Relaxed structures from a DFT study of Zn on Hf's site near the interface of amorphous HfO2 on amorphous In3GaZn2O8

They can include metastable forms and reference structures, such as a clean host or a free molecule. Learned potentials proposed many of the starting structures, and made any amorphous part.

A periodic cell (Ga20Hf79In60O320Zn41, charge -1, net moment 1 μB), relaxed in HSE06:
520
Lattice="11 11 0 -11 11 0 0 0 26.6804" pbc="T T T"
O -3.08 11.897 -0.002
In 1.685 20.23 0.245
O 4.321 5.789 0.334
In 1.7 9.248 0.272
O 4.295 16.789 0.322
O -5.968 11.017 0.528
O 5.008 11.052 0.553
Ga 0.841 4.07 0.741
O -7.554 8.29 0.72
O 3.456 8.292 0.729
Ga 0.839 15.064 0.779
In -1.343 1.81 0.943
O -0.491 5.386 0.923
O -0.509 16.375 0.892
In -1.402 12.822 0.956
O 0.387 7.788 1.124
Zn -5.949 12.875 1.089
Zn 5.021 12.905 1.114
O 0.372 18.788 1.117
O -3.981 5.307 1.42
Zn -4.111 7.396 1.417
Zn 6.902 7.395 1.394
O 7.417 9.665 1.445
O -3.978 16.317 1.42
O -3.59 9.624 1.483
O -2.154 7.334 1.578
O -2.151 18.359 1.625
In -1.404 9.384 1.792
In -1.399 20.394 1.787
O 0.598 2.58 1.902
O 0.691 10.209 1.917
In -9.092 11.937 1.9
O 0.691 21.22 1.889
O 1.931 5.059 1.969
In -6.165 9.512 1.954
In 4.853 9.517 1.952
In 1.879 11.941 1.988
O 0.6 13.602 1.963
O 1.926 16.074 1.982
In 3.649 6.532 2.112
In 3.639 17.533 2.108
Zn -3.804 11.406 2.239
Zn 7.201 11.43 2.223
In -2.117 16.264 2.344
In -2.117 5.26 2.351
Ga 0.715 6.449 2.395
O -7.448 13.153 2.426
Zn -5.095 15.125 2.372
Zn 5.914 15.135 2.42
Ga 0.711 17.47 2.393
O -1.781 11.399 2.481
O 9.221 11.41 2.477
O 3.542 13.154 2.46
O -4.578 13.279 2.506
O 6.43 13.29 2.508
O -1.832 3.205 2.78
O -5.641 7.623 2.764
O 5.373 7.627 2.757
O -1.849 14.201 2.771
O -7.897 10.415 2.924
O 3.107 10.4 2.942
Zn 3.017 3.819 3.266
O 2.096 7.345 3.273
Zn 3.01 14.824 3.288
O 2.094 18.367 3.268
O 4.604 5.031 3.431
O 4.593 16.039 3.442
O -5.24 10.708 3.539
O 5.775 10.712 3.535
O -0.519 5.964 3.658
In 1.517 9.239 3.697
O -0.511 16.952 3.652
In 1.514 20.264 3.686
Zn -6.796 11.85 3.838
O -0.765 9.093 3.888
Zn 4.214 11.837 3.851
O -0.752 20.107 3.888
In -0.006 3.357 4
Zn -3.268 13.428 3.957
Zn 7.745 13.427 3.964
In -0.009 14.358 4.004
O -3.118 5.628 4.244
O -3.105 16.629 4.246
O 0.637 1.292 4.321
O 0.65 12.27 4.31
In -1.078 11.116 4.516
In 9.922 11.125 4.515
In 5.764 6.571 4.649
In -1.781 18.39 4.647
In -5.252 6.579 4.66
In -1.789 7.385 4.664
O 1.845 3.988 4.758
O 1.84 14.981 4.78
O -3.745 8.097 4.878
O 7.263 8.097 4.877
O -3.007 11.679 4.947
O 7.994 11.682 4.955
In -4.388 9.943 5.312
In 6.617 9.941 5.309
O -7.545 12.313 5.504
O 3.455 12.311 5.508
O -1.199 3.689 5.646
O -1.201 14.67 5.648
O 3.818 6.901 5.668
O -9.175 9.307 5.74
O 1.823 9.287 5.747
O -3.94 14.096 5.682
O 7.059 14.096 5.687
O 3.807 17.907 5.676
Ga -2.916 4.653 5.854
Ga -2.91 15.652 5.851
In 2.594 5.256 6.214
In 2.59 16.258 6.227
O -6.279 9.709 6.321
O 4.721 9.707 6.314
In -9.489 12.104 6.252
In 1.512 12.103 6.252
O -4.696 5.517 6.354
O -4.69 16.513 6.352
O -1.12 7.904 6.548
Ga -7.673 8.473 6.51
Ga 3.336 8.463 6.508
O -0.374 11.016 6.529
O 10.626 11.015 6.53
O -1.107 18.894 6.539
Ga -6.756 11.406 6.911
Ga 4.245 11.4 6.913
In -3.386 12.425 6.945
Zn -5.495 14.599 6.87
Zn 5.502 14.598 6.882
Zn 0.29 9.155 6.972
In 7.61 12.421 6.956
Zn 0.291 20.157 6.969
O -3.586 10.363 7.203
O 7.408 10.357 7.205
O -5.445 12.573 7.403
O 5.551 12.572 7.404
O 3.83 4.257 7.492
O -2.202 5.296 7.461
O 1.019 5.495 7.488
O 3.828 15.264 7.503
O -2.194 16.29 7.459
O 1.01 16.493 7.493
In -0.433 3.96 7.663
In -0.435 14.954 7.669
O 0.84 2.233 7.919
Ga -1.863 7.029 7.941
O -8.274 11.28 7.917
O 2.723 11.274 7.912
O 0.836 13.23 7.92
Ga -1.848 18.023 7.936
O -1.932 2.301 8.069
O -1.937 13.298 8.077
Zn -4.645 6.055 8.172
O 2.818 8.097 8.244
Zn -4.624 17.045 8.173
O 2.806 19.105 8.245
In -0.71 11.565 8.569
In 10.295 11.569 8.566
O -3.471 7.552 8.743
O -3.455 18.539 8.741
O -4.664 15.074 8.815
O 6.326 15.085 8.817
O 0.469 9.752 8.859
O 0.466 20.752 8.861
Zn 1.476 6.707 8.977
Zn 1.469 17.711 8.977
In 7.025 9.638 9.085
In -3.972 9.663 9.091
O -0.595 7.006 9.282
Zn 2.131 12.916 9.348
O -0.59 18.005 9.289
Zn -5.579 12.319 9.415
Zn 5.419 12.314 9.417
Zn -8.872 12.922 9.357
In 4.307 4.463 9.535
In -8.391 9.778 9.53
In 2.611 9.769 9.523
In 4.299 15.465 9.549
O -5.982 10.388 9.588
O 5.013 10.382 9.577
In -2.985 3.354 9.748
O -1.967 10.034 9.736
O 9.026 10.034 9.732
O -3.714 12.24 9.748
O 7.286 12.258 9.73
O -0.971 4.223 9.788
O -5.741 6.425 9.83
O 5.274 6.41 9.834
In -2.985 14.341 9.761
O -0.975 15.222 9.799
O -7.015 13.455 9.891
O 3.979 13.451 9.883
O 2.666 5.642 10.252
Ga -0.501 8.787 10.251
O 2.65 16.647 10.252
Ga -0.506 19.791 10.255
O -0.58 1.189 10.518
O -0.589 12.194 10.519
O 1.325 8.022 10.698
O -8.69 11.44 10.743
O 2.313 11.435 10.734
O 1.327 19.034 10.712
Ga -1.204 5.892 10.772
Ga -1.205 16.892 10.783
In 7.001 7.033 11.005
In -4.003 7.055 10.984
In 3.78 7.167 11.139
In 3.758 18.18 11.132
O 1.649 2.958 11.181
O -2.997 5.265 11.159
O -4.334 9.084 11.176
O 6.636 9.051 11.153
In 8.519 11.574 11.247
O 1.645 13.954 11.19
O -2.992 16.251 11.189
O -1.839 7.651 11.316
In -2.481 11.562 11.268
O -1.838 18.651 11.32
O -7.422 9.147 11.539
O 3.567 9.134 11.539
Ga 5.161 10.116 11.54
In -0.39 3.021 11.58
Ga -5.83 10.129 11.555
In -0.396 14.021 11.588
O -2.488 2.7 11.769
Zn -10.251 11.375 11.847
Zn 0.751 11.375 11.829
O -2.493 13.691 11.785
In -7.438 12.916 11.922
In 3.556 12.915 11.914
O 4.053 4.054 12.138
In 2.038 4.771 12.111
O -0.199 9.677 12.068
O 4.042 15.065 12.103
In 2.026 15.772 12.116
O -0.213 20.678 12.081
O -0.126 5.223 12.159
O -5.565 11.894 12.235
O 5.42 11.883 12.206
O -0.129 16.226 12.176
O -5.602 6.759 12.538
O 5.395 6.74 12.555
In 1.326 8.32 12.771
In 1.304 19.316 12.785
Zn -2.948 4.212 12.903
Zn -2.952 15.193 12.932
O 8.053 10.684 13.018
In -1.873 8.777 13.076
O -2.881 10.71 13.083
O -0.158 12.51 13.148
In -1.896 19.783 13.081
O -0.164 1.518 13.154
O 2.592 6.588 13.164
O 2.584 17.59 13.159
Ga 4.979 5.089 13.3
Ga 4.973 16.104 13.26
O -8.361 12.019 13.569
O 2.638 12.001 13.561
O -5.778 9.871 13.668
O 5.223 9.861 13.659
O -0.296 7.489 13.844
O 6.397 15.122 13.795
O -4.584 15.141 13.873
O -0.317 18.487 13.866
O 1.239 3.936 13.952
Zn 5.884 8.048 13.993
Zn -5.123 8.059 13.976
O 1.224 14.922 13.967
O -3.267 7.735 14.092
O -3.267 18.663 14.056
Hf -4.642 11.455 14.234
Hf 6.355 11.452 14.188
Zn -7.611 10.37 14.324
Zn 3.393 10.36 14.333
O -1.794 4.592 14.412
Hf -0.025 5.58 14.363
O -1.755 15.516 14.437
Hf -0.029 16.582 14.385
O -8.76 8.778 14.63
O 2.24 8.775 14.63
Hf 1.203 2.033 14.691
Zn -1.22 11.687 14.653
Zn 9.793 11.751 14.705
Hf 1.21 13.006 14.678
O 4.311 5.322 15.027
O 4.311 16.317 14.991
O -5.746 12.971 15.146
O 5.207 12.967 15.078
Hf 3.123 7.014 15.34
Hf 3.132 18.012 15.337
O 0.483 10.922 15.361
O -10.496 10.968 15.371
O 8.06 11.513 15.365
O -2.944 11.615 15.405
Zn -2.712 6.739 15.586
Zn -2.735 17.736 15.617
O -0.543 2.451 15.663
O -6.106 7.991 15.663
O 4.871 8.019 15.668
O -0.537 13.368 15.673
O 1.478 5.935 15.813
Hf 5.823 14.933 15.77
Hf -5.178 14.962 15.849
O 1.47 16.942 15.813
O -0.993 5.966 16.239
O -5.131 10.776 16.181
O 5.845 10.818 16.152
O -8.535 13.385 16.241
O 2.464 13.39 16.233
O -7.865 10.735 16.271
O 3.12 10.738 16.279
O -1.028 16.923 16.29
Hf -1.724 3.879 16.44
O -4.073 5.498 16.39
O 7.488 13.856 16.378
Hf -1.638 14.806 16.431
O -3.496 13.933 16.519
O -4.125 16.564 16.459
Hf 1.373 9.748 16.68
Hf -9.623 9.762 16.667
Hf 4.33 12.263 16.835
Hf -6.662 12.229 16.867
O 7.588 8.081 16.971
O -3.354 7.977 17.06
Hf -5.193 8.951 17.197
Hf 5.764 9.042 17.173
O 2.511 18.861 17.238
O 2.468 7.861 17.254
Hf 7.786 11.972 17.308
O 4.663 14.425 17.331
O -0.195 19.331 17.329
O -0.22 8.317 17.378
Hf -3.214 11.978 17.355
O -6.383 14.431 17.371
O 0.158 4.141 17.593
Hf 0.634 6.432 17.638
O 9.467 10.755 17.631
O 0.139 15.075 17.596
O -1.54 10.753 17.688
Hf 0.684 17.471 17.675
Hf 2.053 3.338 17.927
Hf 2.017 14.343 17.92
O -1.753 2.137 18.226
O -2.355 4.702 18.204
O -5.049 12.3 18.34
O 5.942 12.316 18.302
O -1.762 13.168 18.298
O -2.357 15.746 18.259
Hf -1.962 19.857 18.286
Hf -3.919 6.049 18.355
O -5.688 7.409 18.429
O 5.273 7.471 18.433
Hf -1.964 8.854 18.35
O -9.705 10.71 18.447
Hf -4.077 17.233 18.38
O -6.508 9.913 18.52
O 4.463 9.958 18.539
O -3.784 10.052 18.523
O 7.203 10.088 18.5
O 1.29 10.683 18.472
O 2.175 5.226 18.706
O -7.631 12.876 18.685
O 3.378 12.919 18.679
O 2.213 16.205 18.685
O 0.911 2.168 19.125
O 0.93 13.128 19.142
Hf -0.507 0.595 19.214
Hf -0.504 11.609 19.252
O -4.962 15.82 19.286
O 5.988 15.828 19.333
Hf -0.938 3.711 19.431
Hf -7.397 8.152 19.379
Hf 3.574 8.211 19.424
Hf 5.245 14.015 19.446
O -0.272 16.829 19.395
O -2.667 18.279 19.36
O -0.32 5.909 19.502
O -2.652 7.231 19.499
Hf -5.728 14.015 19.491
Hf -0.894 14.731 19.575
O 1.485 18.728 19.648
O 1.488 7.764 19.755
O -0.977 20.556 19.937
O -0.983 9.533 19.998
Hf -5.117 10.685 20.041
Hf 5.909 10.717 20.043
Hf -8.502 11.675 20.098
Hf 2.514 11.696 20.08
O 6.827 13.447 20.514
Hf 1.514 5.812 20.633
O -4.161 13.545 20.569
Hf 1.481 16.808 20.647
O -1.161 1.971 20.684
O -2.291 4.523 20.721
O 3.608 6.601 20.652
O -8.303 9.696 20.716
O -6.466 12.048 20.734
O 4.526 12.051 20.727
O 3.589 17.594 20.67
O 2.709 9.734 20.757
O -1.131 12.956 20.754
O -5.942 9.03 20.902
O 5.053 9.049 20.904
O -2.159 15.564 20.86
O 0.49 4.019 21.025
O -10.361 11.204 20.987
O 0.652 11.199 21.011
O 0.596 14.955 21.034
Zn -1.717 17.486 20.958
Hf -1.713 6.365 21.142
O -6.748 14.714 21.128
Hf 0.69 9.1 21.208
O 4.304 14.692 21.154
Hf 0.667 20.035 21.16
O -3.689 10.643 21.39
O 7.328 10.592 21.38
O -8.687 12.928 21.721
O 2.331 12.897 21.738
O 0.147 18.009 21.818
O 0.086 7.01 21.877
Hf 7.49 14.504 21.998
Hf 0.329 2.15 22.062
O -2.973 7.617 22.107
Hf 0.363 13.119 22.12
Hf -3.432 14.614 22.068
Hf 4.354 5.503 22.231
Hf 4.363 16.493 22.227
O -2.883 18.527 22.157
O -4.664 16.258 22.314
O -4.609 5.21 22.392
O 2.222 5.66 22.532
O 2.246 16.629 22.539
Hf -7.118 9.132 22.594
Hf 3.897 9.154 22.612
Hf 8.228 9.435 22.635
Hf -2.813 9.531 22.683
Hf 4.175 13.149 22.665
Hf -6.82 13.161 22.654
O 1.951 8.581 22.83
O -0.798 9.417 22.799
O 1.952 19.575 22.815
O -0.754 20.414 22.779
O -2.161 5.361 23.074
O -6.797 11.031 23.109
O 4.23 11.04 23.134
O -2.096 2.62 23.262
O -6.21 7.371 23.269
O 4.766 7.388 23.285
O -4.8 13.413 23.319
O 6.209 13.358 23.259
O -2.078 13.533 23.36
O -2.445 16.095 23.389
O 4 4.05 23.626
O 4.034 15.044 23.637
O 0.601 0.694 23.706
O 0.428 3.258 23.803
Hf -3.761 6.582 23.803
Hf 1.338 6.883 23.834
O 0.621 11.648 23.753
O 0.477 14.214 23.848
Hf -3.771 17.573 23.76
Hf 1.278 17.872 23.768
O 7.251 8.668 24.249
O 8.62 10.893 24.239
O -3.742 8.633 24.271
O -2.408 10.887 24.287
Hf -1.283 4.21 24.537
O -7.779 12.822 24.555
O 3.231 12.822 24.582
Hf -1.247 15.096 24.599
Hf -0.506 10.24 24.705
Hf -3.48 12.704 24.709
Hf 7.559 12.683 24.66
Hf -0.483 21.257 24.663
O -7.271 9.203 24.838
O -0.083 5.916 24.902
O 3.727 9.215 24.861
O -4.874 11.177 24.941
O -0.165 16.913 24.851
O -5.265 5.804 25.009
O 5.7 5.767 24.989
O 6.141 11.209 24.969
O 2.765 17.319 25.023
O 2.79 6.323 25.05
Hf 1.18 1.917 25.24
O 0.576 8.507 25.25
O 0.573 19.502 25.221
Hf -6.877 11.111 25.253
Hf 4.139 11.119 25.285
Hf 1.204 12.853 25.308
O -2.964 3.499 25.467
O -2.602 6.245 25.485
Hf 3.888 4.343 25.603
Hf -6.551 7.39 25.58
Hf 4.475 7.396 25.591
Hf 3.829 15.351 25.602
O -2.713 17.399 25.599
O -2.881 14.411 25.668
Hf 7.317 9.872 26.04
Hf -3.72 9.873 26.078
O -0.141 0.586 26.172
O -0.4 3.133 26.197
O -1.717 9.126 26.226
O -0.164 11.535 26.218
O -1.685 20.168 26.222
O 2.179 3.518 26.273
Zn -4.241 4.681 26.294
O -0.349 14.06 26.256
O 2.173 14.498 26.31
Zn -4.149 15.749 26.257
Hf -1.014 18.102 26.346
Hf -0.988 7.099 26.367
O -5.71 14.198 26.416
O 5.248 14.225 26.436
O -8.623 11.288 26.495
O 2.368 11.305 26.524
O -4.992 8.299 26.559
O 6.016 8.326 26.552
O 7.968 11.966 26.627
